Relaxed crystal structures

Ho4SiTe3 (Cmmm), relaxed in r2SCAN+rVV10:
{"group": "Cmmm", "cell": {"a": 8.606, "b": 12.055, "c": 4.223}, "sites": [["Ho", "4g", 0.2781, 0, 0], ["Ho", "4j", 0, 0.2678, 0.5], ["Si", "2c", 0.5, 0, 0.5], ["Te", "2d", 0, 0, 0.5], ["Te", "4e", 0.25, 0.25, 0]]}

Y5SiTe4 (I4/m), relaxed in r2SCAN+rVV10:
{"group": "I4/m", "cell": {"a": 9.648, "c": 6.073}, "sites": [["Y", "2a", 0, 0, 0], ["Y", "8h", 0.2269, 0.4048, 0], ["Si", "2b", 0, 0, 0.5], ["Te", "8h", 0.0921, 0.6941, 0]]}

Y5SiTe4 (C2/m), relaxed in r2SCAN+rVV10:
{"group": "C2/m", "cell": {"a": 14.443, "b": 4.255, "c": 10.617, "beta": 119.86}, "sites": [["Si", "2a", 0, 0, 0], ["Y", "2c", 0, 0, 0.5], ["Y", "4i", 0.5847, 0, 0.9113], ["Y", "4i", 0.183, 0, 0.271], ["Te", "4i", 0.8049, 0, 0.1959], ["Te", "4i", 0.6081, 0, 0.4105]]}
